Relaxed surfaces of Ga2BeBr4 (P21)

Miller indices refer to the conventional cell with roughly a = 6.8 Å, b = 7.2 Å, c = 8.2 Å, beta = 107.5°. A slab's termination, or an adsorbate's site, needn't be the most stable one. Unless it was free, the lattice is the bulk crystal's, which may come from another functional.

A (10-1) slab (4 Be, 16 Br and 8 Ga atoms), relaxed in r2SCAN+rVV10:
28
Lattice="7.0478 0 0 0 9.057 0 0 0 23.8203" pbc="T T F"
Ga 5.154 3.953 7.071
Br 5.503 7.022 7.203
Br 3.56 1.397 7.465
Br 0.047 1.56 7.531
Ga 1.218 7.927 7.678
Br 1.992 4.58 7.916
Be 1.854 2.432 8.341
Be 5.407 6.691 9.34
Br 5.481 4.535 9.834
Ga 4.788 1.209 10.088
Br 3.624 7.581 10.218
Br 0.079 7.682 10.279
Br 1.948 2.083 10.514
Ga 1.803 5.035 10.792
Ga 5.327 6.528 13.028
Br 5.471 0.423 13.306
Br 3.603 3.881 13.542
Br 0.1 3.981 13.602
Ga 1.264 1.297 13.733
Br 1.957 7.028 13.987
Be 1.883 4.872 14.481
Be 5.377 0.074 15.479
Br 5.516 6.983 15.904
Ga 4.742 3.635 16.143
Br 3.571 0.946 16.289
Br 0.036 1.109 16.355
Br 1.979 4.541 16.617
Ga 1.63 7.61 16.749

A (10-1) slab (6 Be, 24 Br and 12 Ga atoms), relaxed in r2SCAN+rVV10 with the first 14 atoms held:
42
Lattice="7.0478 0 0 0 9.057 0 0 0 29.8756" pbc="T T F"
Ga 5.179 6.563 13.025
Br 5.468 0.453 13.316
Br 3.577 3.849 13.499
Br 0.077 3.983 13.557
Ga 1.304 1.31 13.745
Br 1.989 7.017 13.916
Be 1.872 4.88 14.396
Be 5.396 0.131 15.48
Br 5.513 7.051 15.959
Ga 4.828 3.701 16.131
Br 3.601 1.028 16.318
Br 0.053 1.162 16.377
Br 1.944 4.558 16.559
Ga 1.655 7.506 16.85
Ga 5.144 3.956 7.068
Br 5.489 7.024 7.2
Br 3.551 1.397 7.462
Br 0.035 1.562 7.524
Ga 1.201 7.928 7.685
Br 1.982 4.577 7.906
Be 1.842 2.431 8.335
Be 5.4 6.693 9.338
Br 5.468 4.536 9.83
Ga 4.784 1.213 10.085
Br 3.618 7.585 10.219
Br 0.065 7.682 10.287
Br 1.933 2.074 10.508
Ga 1.788 5.034 10.792
Ga 5.311 9.034 19.084
Br 5.457 2.937 19.368
Br 3.589 6.386 19.589
Br 0.094 6.484 19.656
Ga 1.26 3.798 19.79
Br 1.944 0.475 20.046
Be 1.876 7.375 20.538
Be 5.366 2.58 21.541
Br 5.506 0.434 21.97
Ga 4.724 6.14 22.191
Br 3.559 3.45 22.351
Br 0.027 3.615 22.413
Br 1.965 7.044 22.675
Ga 1.62 1.055 22.807
